Relaxed structures from a DFT study of MoOI adsorbed on Si-terminated tetragonal MoSi2(112)

They can include metastable forms and reference structures, such as a clean host or a free molecule. Learned potentials proposed many of the starting structures, and made any amorphous part.

A slab (IMo25OSi60), relaxed in rev-vdW-DF2 with the first 48 atoms held:
87
Lattice="12.8556 0 0 -3.222 9.6417 0 0 0 25" pbc="T T F"
Si 3.178 3.18 6
Si 9.606 3.18 6
Si -0.039 6.394 6
Si 6.389 6.394 6
Si 3.172 9.608 6
Si 9.6 9.608 6
Si 5.609 2.397 6.673
Si 12.036 2.397 6.673
Si 2.392 5.611 6.673
Si 8.82 5.611 6.673
Si -0.825 8.825 6.673
Si 5.603 8.825 6.673
Mo 1.581 1.583 7.321
Mo 8.009 1.583 7.321
Mo 4.793 4.797 7.321
Mo 11.22 4.797 7.321
Mo 1.576 8.011 7.321
Mo 8.004 8.011 7.321
Si 3.982 0.769 7.968
Si 10.41 0.769 7.968
Si 0.765 3.983 7.968
Si 7.193 3.983 7.968
Si 3.977 7.197 7.968
Si 10.404 7.197 7.968
Si 3.196 3.199 8.641
Si 9.624 3.199 8.641
Si -0.02 6.413 8.641
Si 6.407 6.413 8.641
Si 3.191 9.627 8.641
Si 9.619 9.627 8.641
Mo 5.597 2.385 9.289
Mo 12.024 2.385 9.289
Mo 2.38 5.599 9.289
Mo 8.808 5.599 9.289
Mo -0.836 8.813 9.289
Mo 5.591 8.813 9.289
Si 1.57 1.571 9.937
Si 7.997 1.571 9.937
Si 4.781 4.785 9.937
Si 11.209 4.785 9.937
Si 1.564 7.999 9.937
Si 7.992 7.999 9.937
Si 4 0.787 10.609
Si 10.428 0.787 10.609
Si 0.784 4.001 10.609
Si 7.212 4.001 10.609
Si 3.995 7.215 10.609
Si 10.423 7.215 10.609
Mo -0.029 6.4 11.236
Mo 3.19 3.208 11.282
Mo 9.612 3.189 11.259
Mo 6.409 6.394 11.255
Mo 3.181 9.618 11.305
Mo 9.619 9.615 11.273
Si 5.597 2.409 11.843
Si 12.033 2.401 11.844
Si 8.815 5.625 11.845
Si 5.614 8.813 11.85
Si 2.384 5.613 11.863
Si -0.82 8.822 11.858
Si 1.59 7.989 12.567
Si 1.596 1.556 12.729
Si 8.029 1.583 12.686
Si 11.226 4.771 12.705
Si 4.796 4.793 12.757
Si 8.006 7.991 12.769
Mo 4.018 0.796 13.165
Mo 10.442 0.806 13.168
Mo 0.796 4.006 13.159
Mo 7.234 4.022 13.174
Mo -2.4 7.23 13.181
Mo 4.015 7.215 13.162
Si 0.002 6.35 13.82
Si 3.201 3.117 13.877
Si 9.643 3.135 13.858
Si 6.416 6.384 13.861
Si 9.628 9.571 13.869
Si 3.143 9.53 14.01
Si -0.596 2.307 14.313
Si 5.791 2.329 14.282
Si 9.072 5.503 14.312
Si 5.707 8.814 14.313
Si -0.641 8.731 14.429
Si 2.63 5.448 14.457
Mo 1.632 7.842 15.06
O 2.247 6.139 15.921
I -0.121 8.864 17.098

A slab (IMo25OSi60), relaxed in rev-vdW-DF2 with the first 48 atoms held:
87
Lattice="12.8556 0 0 -3.222 9.6417 0 0 0 25" pbc="T T F"
Si 3.178 3.18 6
Si 9.606 3.18 6
Si -0.039 6.394 6
Si 6.389 6.394 6
Si 3.172 9.608 6
Si 9.6 9.608 6
Si 5.609 2.397 6.673
Si 12.036 2.397 6.673
Si 2.392 5.611 6.673
Si 8.82 5.611 6.673
Si -0.825 8.825 6.673
Si 5.603 8.825 6.673
Mo 1.581 1.583 7.321
Mo 8.009 1.583 7.321
Mo 4.793 4.797 7.321
Mo 11.22 4.797 7.321
Mo 1.576 8.011 7.321
Mo 8.004 8.011 7.321
Si 3.982 0.769 7.968
Si 10.41 0.769 7.968
Si 0.765 3.983 7.968
Si 7.193 3.983 7.968
Si 3.977 7.197 7.968
Si 10.404 7.197 7.968
Si 3.196 3.199 8.641
Si 9.624 3.199 8.641
Si -0.02 6.413 8.641
Si 6.407 6.413 8.641
Si 3.191 9.627 8.641
Si 9.619 9.627 8.641
Mo 5.597 2.385 9.289
Mo 12.024 2.385 9.289
Mo 2.38 5.599 9.289
Mo 8.808 5.599 9.289
Mo -0.836 8.813 9.289
Mo 5.591 8.813 9.289
Si 1.57 1.571 9.937
Si 7.997 1.571 9.937
Si 4.781 4.785 9.937
Si 11.209 4.785 9.937
Si 1.564 7.999 9.937
Si 7.992 7.999 9.937
Si 4 0.787 10.609
Si 10.428 0.787 10.609
Si 0.784 4.001 10.609
Si 7.212 4.001 10.609
Si 3.995 7.215 10.609
Si 10.423 7.215 10.609
Mo -0.032 6.402 11.242
Mo 3.179 3.205 11.273
Mo 9.611 3.188 11.262
Mo 6.409 6.403 11.26
Mo 3.178 9.617 11.303
Mo 9.618 9.626 11.294
Si 12.048 2.392 11.847
Si 8.82 5.607 11.845
Si 5.611 8.81 11.844
Si 5.596 2.402 11.851
Si 2.393 5.616 11.858
Si -0.815 8.808 11.858
Si 1.558 8.011 12.59
Si 8.007 1.604 12.679
Si 4.781 4.81 12.737
Si 11.187 4.8 12.691
Si 7.981 8.012 12.734
Si 1.582 1.601 12.752
Mo 4.004 7.232 13.139
Mo 4.008 0.788 13.163
Mo 10.44 0.816 13.179
Mo 0.802 4.035 13.182
Mo 7.225 4.025 13.175
Mo 10.44 7.219 13.158
Si -0.086 6.396 13.844
Si 12.753 0.001 13.887
Si 3.198 3.212 13.869
Si 9.545 3.218 13.865
Si 6.338 6.435 13.876
Si 3.114 9.591 14.001
Si 5.626 2.47 14.318
Si 11.898 2.69 14.308
Si 8.738 5.83 14.319
Si 5.522 9.022 14.303
Si 2.331 5.767 14.364
Si -1.016 9.087 14.403
Mo 1.513 8.055 15.169
O -0.229 8.673 15.817
I 3.256 7.998 17.198

A slab (IMo25OSi60), relaxed in rev-vdW-DF2 with the first 48 atoms held:
87
Lattice="12.8556 0 0 -3.222 9.6417 0 0 0 25" pbc="T T F"
Si 3.178 3.18 6
Si 9.606 3.18 6
Si -0.039 6.394 6
Si 6.389 6.394 6
Si 3.172 9.608 6
Si 9.6 9.608 6
Si 5.609 2.397 6.673
Si 12.036 2.397 6.673
Si 2.392 5.611 6.673
Si 8.82 5.611 6.673
Si -0.825 8.825 6.673
Si 5.603 8.825 6.673
Mo 1.581 1.583 7.321
Mo 8.009 1.583 7.321
Mo 4.793 4.797 7.321
Mo 11.22 4.797 7.321
Mo 1.576 8.011 7.321
Mo 8.004 8.011 7.321
Si 3.982 0.769 7.968
Si 10.41 0.769 7.968
Si 0.765 3.983 7.968
Si 7.193 3.983 7.968
Si 3.977 7.197 7.968
Si 10.404 7.197 7.968
Si 3.196 3.199 8.641
Si 9.624 3.199 8.641
Si -0.02 6.413 8.641
Si 6.407 6.413 8.641
Si 3.191 9.627 8.641
Si 9.619 9.627 8.641
Mo 5.597 2.385 9.289
Mo 12.024 2.385 9.289
Mo 2.38 5.599 9.289
Mo 8.808 5.599 9.289
Mo -0.836 8.813 9.289
Mo 5.591 8.813 9.289
Si 1.57 1.571 9.937
Si 7.997 1.571 9.937
Si 4.781 4.785 9.937
Si 11.209 4.785 9.937
Si 1.564 7.999 9.937
Si 7.992 7.999 9.937
Si 4 0.787 10.609
Si 10.428 0.787 10.609
Si 0.784 4.001 10.609
Si 7.212 4.001 10.609
Si 3.995 7.215 10.609
Si 10.423 7.215 10.609
Mo -0.029 6.4 11.244
Mo 3.189 3.212 11.288
Mo 9.612 3.187 11.261
Mo 6.409 6.394 11.255
Mo 3.182 9.615 11.299
Mo 9.619 9.614 11.281
Si 5.595 2.408 11.844
Si 12.032 2.397 11.844
Si 8.814 5.624 11.842
Si 2.377 5.62 11.86
Si -0.817 8.82 11.859
Si 5.608 8.812 11.851
Si 1.579 7.991 12.589
Si 1.598 1.565 12.713
Si 8.034 1.58 12.682
Si 4.806 4.794 12.742
Si 11.223 4.764 12.696
Si 8.008 7.992 12.768
Mo 4.018 0.792 13.144
Mo 10.444 0.804 13.174
Mo 0.796 4.011 13.161
Mo 7.237 4.024 13.177
Mo -2.389 7.226 13.181
Mo 4.002 7.222 13.163
Si -0.029 6.336 13.848
Si 3.218 3.095 13.895
Si 9.642 3.127 13.865
Si 6.418 6.384 13.861
Si 9.642 9.585 13.873
Si 3.161 9.54 13.995
Si -0.601 2.317 14.317
Si 5.846 2.288 14.294
Si 9.084 5.487 14.307
Si 5.716 8.799 14.321
Si 2.671 5.408 14.403
Si -0.645 8.744 14.367
Mo 1.637 7.934 15.172
O 2.26 6.195 15.82
I 4.824 0.041 17.194

A slab (IMo25OSi60), relaxed in rev-vdW-DF2 with the first 48 atoms held:
87
Lattice="12.8556 0 0 -3.222 9.6417 0 0 0 25" pbc="T T F"
Si 3.178 3.18 6
Si 9.606 3.18 6
Si -0.039 6.394 6
Si 6.389 6.394 6
Si 3.172 9.608 6
Si 9.6 9.608 6
Si 5.609 2.397 6.673
Si 12.036 2.397 6.673
Si 2.392 5.611 6.673
Si 8.82 5.611 6.673
Si -0.825 8.825 6.673
Si 5.603 8.825 6.673
Mo 1.581 1.583 7.321
Mo 8.009 1.583 7.321
Mo 4.793 4.797 7.321
Mo 11.22 4.797 7.321
Mo 1.576 8.011 7.321
Mo 8.004 8.011 7.321
Si 3.982 0.769 7.968
Si 10.41 0.769 7.968
Si 0.765 3.983 7.968
Si 7.193 3.983 7.968
Si 3.977 7.197 7.968
Si 10.404 7.197 7.968
Si 3.196 3.199 8.641
Si 9.624 3.199 8.641
Si -0.02 6.413 8.641
Si 6.407 6.413 8.641
Si 3.191 9.627 8.641
Si 9.619 9.627 8.641
Mo 5.597 2.385 9.289
Mo 12.024 2.385 9.289
Mo 2.38 5.599 9.289
Mo 8.808 5.599 9.289
Mo -0.836 8.813 9.289
Mo 5.591 8.813 9.289
Si 1.57 1.571 9.937
Si 7.997 1.571 9.937
Si 4.781 4.785 9.937
Si 11.209 4.785 9.937
Si 1.564 7.999 9.937
Si 7.992 7.999 9.937
Si 4 0.787 10.609
Si 10.428 0.787 10.609
Si 0.784 4.001 10.609
Si 7.212 4.001 10.609
Si 3.995 7.215 10.609
Si 10.423 7.215 10.609
Mo 9.61 9.614 11.244
Mo 3.186 3.187 11.299
Mo 9.625 3.187 11.281
Mo -0.028 6.426 11.288
Mo 6.396 6.402 11.261
Mo 3.192 9.608 11.255
Si 2.379 5.622 11.844
Si 8.815 5.612 11.844
Si 5.596 8.839 11.842
Si 5.613 2.384 11.851
Si 12.044 2.393 11.859
Si -0.84 8.834 11.86
Si 1.585 1.564 12.589
Si 4.816 4.793 12.68
Si 11.238 4.779 12.712
Si 1.59 8.009 12.741
Si 8.006 7.977 12.694
Si 8.013 1.564 12.769
Mo 0.801 4.006 13.144
Mo 4.007 0.794 13.163
Mo 10.472 0.798 13.181
Mo 7.227 4.018 13.174
Mo 4.019 7.238 13.177
Mo 10.435 7.225 13.161
Si 9.61 9.549 13.848
Si 9.647 3.156 13.874
Si 0.003 6.311 13.895
Si 6.424 6.339 13.865
Si 3.202 9.598 13.862
Si 3.166 3.113 13.995
Si 5.718 2.374 14.32
Si 2.629 5.503 14.295
Si 9.044 5.527 14.316
Si 5.874 8.696 14.306
Si -0.638 2.315 14.366
Si -0.546 8.624 14.403
Mo 1.643 1.506 15.171
O -0.96 9.409 15.82
I 1.616 3.26 17.19

A slab (IMo25OSi60), relaxed in rev-vdW-DF2 with the first 48 atoms held:
87
Lattice="12.8556 0 0 -3.222 9.6417 0 0 0 25" pbc="T T F"
Si 3.178 3.18 6
Si 9.606 3.18 6
Si -0.039 6.394 6
Si 6.389 6.394 6
Si 3.172 9.608 6
Si 9.6 9.608 6
Si 5.609 2.397 6.673
Si 12.036 2.397 6.673
Si 2.392 5.611 6.673
Si 8.82 5.611 6.673
Si -0.825 8.825 6.673
Si 5.603 8.825 6.673
Mo 1.581 1.583 7.321
Mo 8.009 1.583 7.321
Mo 4.793 4.797 7.321
Mo 11.22 4.797 7.321
Mo 1.576 8.011 7.321
Mo 8.004 8.011 7.321
Si 3.982 0.769 7.968
Si 10.41 0.769 7.968
Si 0.765 3.983 7.968
Si 7.193 3.983 7.968
Si 3.977 7.197 7.968
Si 10.404 7.197 7.968
Si 3.196 3.199 8.641
Si 9.624 3.199 8.641
Si -0.02 6.413 8.641
Si 6.407 6.413 8.641
Si 3.191 9.627 8.641
Si 9.619 9.627 8.641
Mo 5.597 2.385 9.289
Mo 12.024 2.385 9.289
Mo 2.38 5.599 9.289
Mo 8.808 5.599 9.289
Mo -0.836 8.813 9.289
Mo 5.591 8.813 9.289
Si 1.57 1.571 9.937
Si 7.997 1.571 9.937
Si 4.781 4.785 9.937
Si 11.209 4.785 9.937
Si 1.564 7.999 9.937
Si 7.992 7.999 9.937
Si 4 0.787 10.609
Si 10.428 0.787 10.609
Si 0.784 4.001 10.609
Si 7.212 4.001 10.609
Si 3.995 7.215 10.609
Si 10.423 7.215 10.609
Mo 3.182 9.614 11.244
Mo 3.197 3.187 11.281
Mo 9.615 3.187 11.3
Mo -0.032 6.401 11.261
Mo 6.4 6.426 11.288
Mo 9.62 9.608 11.255
Si 2.388 5.611 11.844
Si 8.806 5.622 11.844
Si -0.831 8.838 11.842
Si 5.616 2.393 11.859
Si 12.041 2.384 11.851
Si 5.588 8.835 11.86
Si 8.013 1.563 12.59
Si 4.809 4.779 12.713
Si 11.245 4.794 12.68
Si 1.578 7.978 12.695
Si 8.018 8.008 12.741
Si 1.586 1.564 12.769
Mo 7.229 4.006 13.145
Mo 4.044 0.797 13.18
Mo 10.435 0.794 13.162
Mo 0.8 4.018 13.174
Mo -2.408 7.237 13.176
Mo 4.007 7.226 13.161
Si 3.182 9.55 13.848
Si 3.219 3.157 13.874
Si -0.003 6.34 13.864
Si 6.43 6.31 13.895
Si 9.629 9.597 13.862
Si 9.593 3.113 13.998
Si -0.709 2.373 14.32
Si 2.611 5.531 14.317
Si 9.057 5.503 14.294
Si -0.558 8.699 14.307
Si 5.787 2.316 14.366
Si 5.884 8.623 14.402
Mo 8.068 1.507 15.173
O 5.473 9.411 15.818
I 8.032 3.255 17.199
